Relaxed surfaces of CsTe2La8As5Ge2Au2 (R3m)

Miller indices refer to the conventional cell with roughly a = 4.4 Å, c = 105.2 Å. A slab's termination, or an adsorbate's site, needn't be the most stable one. Unless it was free, the lattice is the bulk crystal's, which may come from another functional.

A (11-20) slab with As5Au2Cs3La12Te6 beyond the crystal's formula (25 As, 10 Au, 7 Cs, 8 Ge, 44 La and 14 Te atoms), relaxed in r2SCAN+rVV10:
108
Lattice="7.6954 0 0 2.5651 35.1222 0 0 0 29.7088" pbc="T T F"
Cs 2.648 35.118 7.593
Te 5.264 3.15 7.735
Te 5.157 31.958 7.732
La 7.688 30.436 8.346
La 2.73 4.666 8.36
Cs 6.496 35.118 9.932
Te 1.209 2.691 10.112
Ge 5.992 17.339 10.05
Te 9.216 32.408 10.099
As 3.707 6.313 10.403
As 6.727 28.803 10.401
La 6.26 4.589 10.488
La 3.239 15.903 10.542
La 4.166 30.512 10.48
As 6.462 9.884 10.571
Au 5.937 14.75 10.555
Au 8.422 17.827 10.576
La 3.599 19.914 10.645
As 8.901 21.624 10.579
As 4.015 25.256 10.57
La 1.154 8.14 10.711
La 4.125 11.631 10.668
La 6.468 23.486 10.711
La 9.283 26.93 10.72
Au 2.385 13.708 12.392
Cs 0.071 -0.003 12.493
Te 5.05 2.63 12.526
Au 5.145 17.754 12.542
Te 5.356 32.483 12.518
As 7.607 6.286 12.632
As 2.56 9.89 12.598
Ge 2.516 17.911 12.646
As 5.116 21.657 12.603
As 2.798 28.835 12.628
La 2.46 4.596 12.667
La 5.085 8.102 12.671
La 7.659 11.632 12.692
Ge 5.045 13.543 12.659
La 7.665 19.999 12.719
La 2.637 23.479 12.654
As 7.816 25.255 12.665
La 5.304 26.991 12.679
La 7.948 30.526 12.657
La 7.678 15.763 12.802
Cs 3.915 -0.001 14.854
Te 1.196 2.63 14.854
La 6.306 4.575 14.854
As 3.766 6.283 14.854
La 1.229 8.1 14.854
As 6.397 9.86 14.854
La 3.819 11.56 14.854
Ge 1.318 13.699 14.854
Au 6.371 13.73 14.854
La 3.762 15.716 14.854
Ge 6.285 17.847 14.854
Au 8.908 17.88 14.854
La 3.826 19.966 14.854
As 8.991 21.698 14.854
La 6.468 23.488 14.854
As 3.965 25.247 14.854
La 9.161 27.021 14.854
As 6.639 28.861 14.854
La 4.099 30.549 14.854
Te 9.208 32.488 14.854
La 7.678 15.763 16.907
La 2.46 4.596 17.041
La 5.085 8.102 17.038
La 7.659 11.632 17.017
Ge 5.045 13.543 17.05
La 7.665 19.999 16.989
As 7.816 25.255 17.044
La 5.304 26.991 17.03
As 7.607 6.286 17.077
As 2.56 9.89 17.111
Ge 2.516 17.911 17.063
As 5.116 21.657 17.106
La 2.637 23.479 17.055
As 2.798 28.835 17.081
La 7.948 30.526 17.052
Cs 0.071 -0.003 17.216
Te 5.05 2.63 17.183
Au 5.145 17.754 17.167
Te 5.356 32.483 17.191
Au 2.385 13.708 17.317
La 1.154 8.14 18.998
La 4.125 11.631 19.041
La 6.468 23.486 18.998
La 9.283 26.93 18.989
As 6.462 9.884 19.138
Au 8.422 17.827 19.133
La 3.599 19.914 19.063
As 8.901 21.624 19.13
As 4.015 25.256 19.139
La 6.26 4.589 19.221
Au 5.937 14.75 19.154
La 3.239 15.903 19.167
La 4.166 30.512 19.229
As 3.707 6.313 19.306
As 6.727 28.803 19.308
Te 1.209 2.691 19.597
Te 9.216 32.408 19.61
Ge 5.992 17.339 19.659
Cs 6.496 35.118 19.777
La 2.73 4.666 21.349
La 7.688 30.436 21.363
Te 5.264 3.15 21.973
Te 5.157 31.958 21.977
Cs 2.648 35.118 22.116

A (11-20) slab with As3Au2CsGe2La12Te6 beyond the crystal's formula (23 As, 10 Au, 5 Cs, 10 Ge, 44 La and 14 Te atoms), relaxed in r2SCAN+rVV10:
106
Lattice="7.6954 0 0 2.5651 35.1222 0 0 0 29.7088" pbc="T T F"
Te 5.046 31.543 7.634
Te 5.183 3.499 7.651
La 2.584 4.778 8.291
La 7.662 30.306 8.303
Cs 6.393 35.111 9.384
Te 1.092 2.828 10.076
Te 9.134 32.27 10.084
Ge 1.569 14.064 10.178
Ge 6.222 18.232 10.204
As 3.525 6.365 10.421
As 6.703 28.717 10.432
La 6.094 4.592 10.488
La 3.974 15.791 10.537
La 4.13 30.494 10.481
As 6.332 9.904 10.592
Au 6.796 13.668 10.588
Au 8.707 17.878 10.576
As 3.903 25.151 10.575
La 3.939 11.665 10.658
La 3.832 19.844 10.689
La 6.258 23.565 10.727
La 1.034 8.18 10.762
La 9.187 26.925 10.768
Cs 10.248 35.114 12.31
Te 4.896 2.6 12.484
Te 5.33 32.486 12.478
La 2.314 4.562 12.645
As 7.469 6.283 12.639
As 2.471 9.893 12.647
Au 2.468 13.699 12.609
Ge 5.081 13.73 12.617
La 7.753 15.768 12.588
Ge 2.647 17.847 12.626
Au 5.244 17.829 12.644
As 5.133 21.704 12.637
As 2.761 28.808 12.64
La 7.916 30.535 12.649
La 4.966 8.107 12.673
La 7.604 11.583 12.718
La 7.669 19.906 12.715
As 7.771 25.202 12.651
La 5.276 27.01 12.691
La 2.664 23.534 12.81
Te 1.046 2.599 14.854
La 6.158 4.528 14.854
As 3.644 6.262 14.854
La 1.126 8.083 14.854
As 6.29 9.846 14.854
La 3.786 11.621 14.854
Au 6.389 13.714 14.854
Ge 1.273 13.806 14.854
La 3.865 15.764 14.854
Au 1.334 17.795 14.854
Ge 6.459 17.953 14.854
La 3.84 19.977 14.854
As 8.998 21.667 14.854
La 6.487 23.453 14.854
As 3.946 25.26 14.854
La 9.1 27.019 14.854
As 6.586 28.834 14.854
La 4.067 30.571 14.854
Te 9.184 32.498 14.854
Cs 6.391 35.107 14.854
La 2.664 23.534 16.899
La 4.966 8.107 17.036
La 7.604 11.583 16.991
La 7.669 19.906 16.994
La 5.276 27.01 17.018
La 2.314 4.562 17.064
As 7.469 6.283 17.07
As 2.471 9.893 17.062
Au 2.468 13.699 17.1
Ge 5.081 13.73 17.092
La 7.753 15.768 17.121
Ge 2.647 17.847 17.083
Au 5.244 17.829 17.065
As 5.133 21.704 17.071
As 7.771 25.202 17.058
As 2.761 28.808 17.069
La 7.916 30.535 17.06
Te 4.896 2.6 17.225
Te 5.33 32.486 17.231
Cs 10.248 35.114 17.399
La 1.034 8.18 18.946
La 9.187 26.925 18.941
La 3.832 19.844 19.02
La 6.258 23.565 18.982
As 6.332 9.904 19.117
La 3.939 11.665 19.051
Au 6.796 13.668 19.121
Au 8.707 17.878 19.133
As 3.903 25.151 19.134
La 6.094 4.592 19.221
La 3.974 15.791 19.172
La 4.13 30.494 19.228
As 3.525 6.365 19.287
As 6.703 28.717 19.277
Ge 1.569 14.064 19.531
Ge 6.222 18.232 19.505
Te 1.092 2.828 19.633
Te 9.134 32.27 19.625
Cs 6.393 35.111 20.325
La 2.584 4.778 21.418
La 7.662 30.306 21.406
Te 5.183 3.499 22.057
Te 5.046 31.543 22.075

A (11-20) slab with As3Au2Cs3Ge2La12Te6 beyond the crystal's formula (23 As, 10 Au, 7 Cs, 10 Ge, 44 La and 14 Te atoms), relaxed in r2SCAN+rVV10:
108
Lattice="7.6954 0 0 2.5651 35.1222 0 0 0 29.7088" pbc="T T F"
Cs 10.255 35.092 7.591
Te 5.192 3.128 7.736
Te 5.063 31.938 7.725
La 2.666 4.653 8.343
La 7.602 30.422 8.363
Cs 6.391 35.103 9.928
Te 1.129 2.691 10.096
Te 9.097 32.42 10.113
Ge 1.593 14.032 10.187
Ge 6.213 18.237 10.206
As 3.627 6.295 10.393
As 6.595 28.792 10.415
La 6.176 4.567 10.494
La 4.039 30.513 10.462
As 6.381 9.87 10.58
Au 6.818 13.649 10.592
La 3.986 15.779 10.552
Au 8.695 17.898 10.589
As 3.85 25.186 10.569
La 1.08 8.14 10.72
La 3.984 11.643 10.66
La 3.819 19.845 10.699
La 6.207 23.6 10.726
La 9.137 26.985 10.712
Te 4.971 2.608 12.527
Te 5.242 32.474 12.514
Cs 10.25 35.116 12.491
As 7.538 6.261 12.626
As 2.517 9.853 12.629
Au 2.494 13.675 12.613
Ge 5.108 13.707 12.625
La 7.77 15.754 12.592
Ge 2.642 17.84 12.63
Au 5.241 17.826 12.647
As 5.1 21.73 12.64
As 7.726 25.25 12.63
As 2.687 28.836 12.628
La 2.388 4.575 12.662
La 5.022 8.082 12.665
La 7.648 11.55 12.711
La 7.645 19.92 12.722
La 5.215 27.042 12.681
La 7.836 30.532 12.664
La 2.618 23.569 12.805
Te 1.127 2.613 14.854
La 6.238 4.554 14.854
As 3.704 6.252 14.854
La 1.179 8.055 14.854
As 6.338 9.821 14.854
La 3.819 11.585 14.854
Au 6.417 13.688 14.854
Ge 1.298 13.781 14.854
La 3.875 15.751 14.854
Au 1.327 17.798 14.854
Ge 6.452 17.954 14.854
La 3.816 19.992 14.854
As 8.965 21.695 14.854
La 6.451 23.491 14.854
As 3.896 25.29 14.854
La 9.045 27.054 14.854
As 6.523 28.85 14.854
La 3.983 30.555 14.854
Te 9.1 32.495 14.854
Cs 6.384 35.102 14.854
La 2.618 23.569 16.903
La 2.388 4.575 17.047
La 5.022 8.082 17.044
La 7.648 11.55 16.998
La 7.645 19.92 16.987
La 5.215 27.042 17.028
La 7.836 30.532 17.045
As 7.538 6.261 17.083
As 2.517 9.853 17.08
Au 2.494 13.675 17.096
Ge 5.108 13.707 17.084
La 7.77 15.754 17.116
Ge 2.642 17.84 17.079
Au 5.241 17.826 17.062
As 5.1 21.73 17.069
As 7.726 25.25 17.079
As 2.687 28.836 17.081
Te 4.971 2.608 17.182
Te 5.242 32.474 17.195
Cs 10.25 35.116 17.218
La 1.08 8.14 18.989
La 3.984 11.643 19.049
La 3.819 19.845 19.01
La 6.207 23.6 18.982
La 9.137 26.985 18.997
As 6.381 9.87 19.129
Au 6.818 13.649 19.117
Au 8.695 17.898 19.12
As 3.85 25.186 19.139
La 6.176 4.567 19.215
La 3.986 15.779 19.157
La 4.039 30.513 19.247
As 3.627 6.295 19.316
As 6.595 28.792 19.293
Ge 1.593 14.032 19.522
Ge 6.213 18.237 19.503
Te 1.129 2.691 19.613
Te 9.097 32.42 19.596
Cs 6.391 35.103 19.781
La 7.602 30.422 21.346
La 2.666 4.653 21.366
Te 5.192 3.128 21.973
Te 5.063 31.938 21.984
Cs 10.255 35.092 22.118

A (11-20) slab with As5Au2Cs3La10Te4 beyond the crystal's formula (25 As, 10 Au, 7 Cs, 8 Ge, 42 La and 12 Te atoms), relaxed in r2SCAN+rVV10:
104
Lattice="7.6954 0 0 2.5651 35.1222 0 0 0 29.7088" pbc="T T F"
Cs 2.874 34.889 7.603
Te 5.22 31.924 7.713
La 7.755 30.402 8.371
Te 0.892 2.785 9.84
Ge 6.02 17.359 10.047
Cs 6.376 35.113 10.023
Te 9.216 32.432 10.113
As 6.736 28.811 10.424
La 3.267 15.916 10.539
La 4.167 30.496 10.457
La 6.16 4.707 10.557
As 3.707 6.364 10.563
As 6.517 9.894 10.588
Au 5.971 14.771 10.553
Au 8.449 17.845 10.577
La 3.619 19.929 10.643
As 8.92 21.639 10.58
As 4.038 25.269 10.573
La 1.255 8.112 10.705
La 4.18 11.626 10.661
La 6.487 23.502 10.709
La 9.304 26.95 10.711
Cs 0.076 0.09 12.439
Au 2.409 13.725 12.385
Te 4.986 2.619 12.5
La 2.398 4.538 12.519
Au 5.169 17.773 12.54
Te 5.338 32.481 12.506
As 7.578 6.29 12.632
As 2.568 9.926 12.609
Ge 2.541 17.925 12.645
As 5.135 21.671 12.604
As 2.805 28.849 12.632
La 5.064 8.103 12.676
La 7.685 11.653 12.681
Ge 5.069 13.561 12.651
La 7.684 20.013 12.717
La 2.653 23.495 12.651
As 7.831 25.271 12.663
La 5.318 27.005 12.681
La 7.955 30.552 12.665
La 7.703 15.783 12.8
Cs 3.869 0.001 14.854
Te 1.145 2.668 14.854
La 6.238 4.557 14.854
As 3.697 6.24 14.854
La 1.234 8.114 14.854
As 6.416 9.884 14.854
La 3.843 11.602 14.854
Ge 1.343 13.728 14.854
Au 6.394 13.749 14.854
La 3.786 15.736 14.854
Ge 6.307 17.851 14.854
Au 8.932 17.903 14.854
La 3.846 19.984 14.854
As 9.008 21.711 14.854
La 6.484 23.504 14.854
As 3.976 25.26 14.854
La 9.172 27.037 14.854
As 6.646 28.882 14.854
La 4.096 30.57 14.854
Te 9.217 32.531 14.854
La 7.703 15.783 16.909
La 5.064 8.103 17.033
La 7.685 11.653 17.028
La 7.684 20.013 16.992
As 7.831 25.271 17.045
La 5.318 27.005 17.027
La 7.955 30.552 17.044
As 7.578 6.29 17.077
As 2.568 9.926 17.1
Ge 5.069 13.561 17.058
Ge 2.541 17.925 17.064
As 5.135 21.671 17.105
La 2.653 23.495 17.057
As 2.805 28.849 17.077
Te 4.986 2.619 17.209
La 2.398 4.538 17.19
Au 5.169 17.773 17.168
Te 5.338 32.481 17.203
Cs 0.076 0.09 17.27
Au 2.409 13.725 17.324
La 1.255 8.112 19.004
La 4.18 11.626 19.048
La 6.487 23.502 18.999
La 9.304 26.95 18.998
As 3.707 6.364 19.145
As 6.517 9.894 19.121
Au 8.449 17.845 19.132
La 3.619 19.929 19.066
As 8.92 21.639 19.129
As 4.038 25.269 19.136
La 6.16 4.707 19.152
Au 5.971 14.771 19.156
La 3.267 15.916 19.17
As 6.736 28.811 19.284
La 4.167 30.496 19.251
Te 9.216 32.432 19.596
Ge 6.02 17.359 19.662
Cs 6.376 35.113 19.686
Te 0.892 2.785 19.869
La 7.755 30.402 21.338
Te 5.22 31.924 21.996
Cs 2.874 34.889 22.106

A (11-20) slab with As7Au2Cs3La12Te4 beyond the crystal's formula (27 As, 10 Au, 7 Cs, 8 Ge, 44 La and 12 Te atoms), relaxed in r2SCAN+rVV10:
108
Lattice="7.6954 0 0 2.5651 35.1222 0 0 0 29.7088" pbc="T T F"
Cs 2.858 34.832 7.593
Te 5.423 32.084 7.69
As 2.619 28.601 8.372
La 7.926 30.378 8.359
La 4.984 27.074 8.514
Te 0.898 2.816 9.86
Ge 6.03 17.357 10.047
Cs 6.36 35.108 10.016
Te 9.15 32.494 10.212
La 4.05 30.575 10.295
As 6.587 28.734 10.381
La 3.273 15.906 10.539
As 4.071 25.247 10.451
La 6.161 4.709 10.555
As 3.713 6.382 10.564
As 6.526 9.897 10.587
Au 5.98 14.77 10.551
Au 8.46 17.835 10.573
La 3.663 19.899 10.65
As 8.966 21.636 10.576
La 1.262 8.118 10.698
La 4.193 11.63 10.653
La 6.577 23.433 10.75
La 9.233 27.048 10.692
Au 2.423 13.723 12.387
Cs 0.085 0.105 12.46
Te 4.992 2.633 12.509
La 2.4 4.54 12.506
Au 5.185 17.762 12.544
Te 5.305 32.477 12.506
As 7.583 6.302 12.629
As 2.575 9.934 12.606
Ge 5.081 13.56 12.648
Ge 2.554 17.916 12.643
As 5.143 21.662 12.605
As 2.765 28.879 12.649
La 5.068 8.108 12.675
La 7.694 11.656 12.679
La 7.709 19.995 12.731
La 2.643 23.468 12.665
As 7.812 25.242 12.688
La 5.291 27.013 12.729
La 7.89 30.572 12.669
La 7.715 15.773 12.802
Te 1.152 2.697 14.854
La 6.238 4.563 14.854
As 3.702 6.254 14.854
La 1.242 8.12 14.854
As 6.425 9.889 14.854
La 3.852 11.605 14.854
Ge 1.351 13.722 14.854
Au 6.402 13.749 14.854
La 3.795 15.727 14.854
Ge 6.322 17.868 14.854
Au 8.947 17.883 14.854
La 3.856 19.972 14.854
As 9.021 21.714 14.854
La 6.471 23.481 14.854
As 3.952 25.246 14.854
La 9.147 27.037 14.854
As 6.606 28.87 14.854
La 4.051 30.608 14.854
Te 9.154 32.522 14.854
Cs 6.415 35.116 14.854
La 7.715 15.773 16.906
La 5.068 8.108 17.034
La 7.694 11.656 17.03
La 7.709 19.995 16.978
La 2.643 23.468 17.044
As 7.812 25.242 17.02
La 5.291 27.013 16.98
La 7.89 30.572 17.04
As 7.583 6.302 17.08
As 2.575 9.934 17.103
Ge 5.081 13.56 17.061
Ge 2.554 17.916 17.066
As 5.143 21.662 17.104
As 2.765 28.879 17.06
Cs 0.085 0.105 17.249
Te 4.992 2.633 17.2
La 2.4 4.54 17.203
Au 5.185 17.762 17.165
Te 5.305 32.477 17.203
Au 2.423 13.723 17.322
La 1.262 8.118 19.011
La 6.577 23.433 18.959
La 9.233 27.048 19.016
As 3.713 6.382 19.144
As 6.526 9.897 19.122
La 4.193 11.63 19.056
Au 8.46 17.835 19.136
La 3.663 19.899 19.059
As 8.966 21.636 19.133
La 6.161 4.709 19.154
Au 5.98 14.77 19.158
La 3.273 15.906 19.17
As 4.071 25.247 19.258
As 6.587 28.734 19.328
La 4.05 30.575 19.414
Te 9.15 32.494 19.497
Ge 6.03 17.357 19.662
Cs 6.36 35.108 19.692
Te 0.898 2.816 19.849
La 4.984 27.074 21.195
As 2.619 28.601 21.337
La 7.926 30.378 21.35
Te 5.423 32.084 22.019
Cs 2.858 34.832 22.115

A (11-20) slab (25 As, 10 Au, 5 Cs, 10 Ge, 40 La and 10 Te atoms), relaxed in r2SCAN+rVV10 with the first 20 atoms held:
100
Lattice="7.6954 0 0 2.5651 35.1222 0 0 0 25.2659" pbc="T T F"
Te 5.13 2.736 12.633
La 2.565 4.627 12.633
As 7.695 6.399 12.633
La 5.13 8.145 12.633
As 2.565 9.919 12.633
La 7.695 11.653 12.633
Au 2.565 13.739 12.633
Ge 5.13 13.744 12.633
La 7.695 15.813 12.633
Ge 2.565 17.829 12.633
Au 5.13 17.916 12.633
La 7.695 19.972 12.633
As 5.13 21.684 12.633
La 2.565 23.473 12.633
As 7.695 25.202 12.633
La 5.13 26.969 12.633
As 2.565 28.721 12.633
La 7.695 30.485 12.633
Te 5.13 32.383 12.633
Cs 2.565 35.111 12.633
Cs 2.581 35.108 7.647
Te 4.884 3.008 7.797
Te 5.412 32.09 7.796
Ge 5.434 13.551 7.999
Ge 2.257 17.613 7.965
La 2.358 4.721 8.313
As 7.609 6.452 8.341
As 2.653 9.866 8.348
La 7.606 15.814 8.338
As 4.985 21.677 8.329
As 7.694 25.201 8.329
As 2.698 28.639 8.336
La 7.935 30.371 8.309
La 5.132 8.138 8.411
La 7.944 11.662 8.376
Au 2.936 13.837 8.364
Au 4.734 17.914 8.367
La 7.419 19.959 8.366
La 2.509 23.497 8.412
La 5.191 26.962 8.413
Cs 6.423 35.11 10.071
Te 1.231 2.668 10.311
La 6.329 4.564 10.27
La 3.951 30.538 10.268
Te 9.047 32.431 10.306
As 3.802 6.352 10.398
La 1.255 8.139 10.426
As 6.426 9.914 10.397
La 3.853 11.623 10.389
Ge 1.245 13.715 10.402
Au 6.341 13.751 10.41
La 3.832 15.822 10.408
Au 1.35 17.882 10.389
Ge 6.443 17.924 10.404
La 3.822 20.008 10.446
As 8.935 21.679 10.367
La 6.407 23.474 10.401
As 3.861 25.204 10.417
La 9.019 26.965 10.425
As 6.48 28.751 10.397
La 1.255 8.139 14.84
La 3.822 20.008 14.819
As 3.861 25.204 14.849
La 9.019 26.965 14.841
As 3.802 6.352 14.868
As 6.426 9.914 14.868
La 3.853 11.623 14.877
Ge 1.245 13.715 14.864
Au 6.341 13.751 14.855
La 3.832 15.822 14.858
Au 1.35 17.882 14.877
Ge 6.443 17.924 14.862
As 8.935 21.679 14.899
La 6.407 23.474 14.865
As 6.48 28.751 14.869
Te 1.231 2.668 14.955
La 6.329 4.564 14.995
La 3.951 30.538 14.998
Te 9.047 32.431 14.959
Cs 6.423 35.11 15.195
As 7.609 6.452 16.925
La 5.132 8.138 16.855
As 2.653 9.866 16.918
La 7.944 11.662 16.889
Au 2.936 13.837 16.902
La 7.606 15.814 16.928
Au 4.734 17.914 16.899
La 7.419 19.959 16.899
As 4.985 21.677 16.937
La 2.509 23.497 16.854
As 7.694 25.201 16.936
La 5.191 26.962 16.852
As 2.698 28.639 16.93
La 2.358 4.721 16.953
La 7.935 30.371 16.957
Ge 5.434 13.551 17.267
Ge 2.257 17.613 17.301
Te 4.884 3.008 17.469
Te 5.412 32.09 17.47
Cs 2.581 35.108 17.619
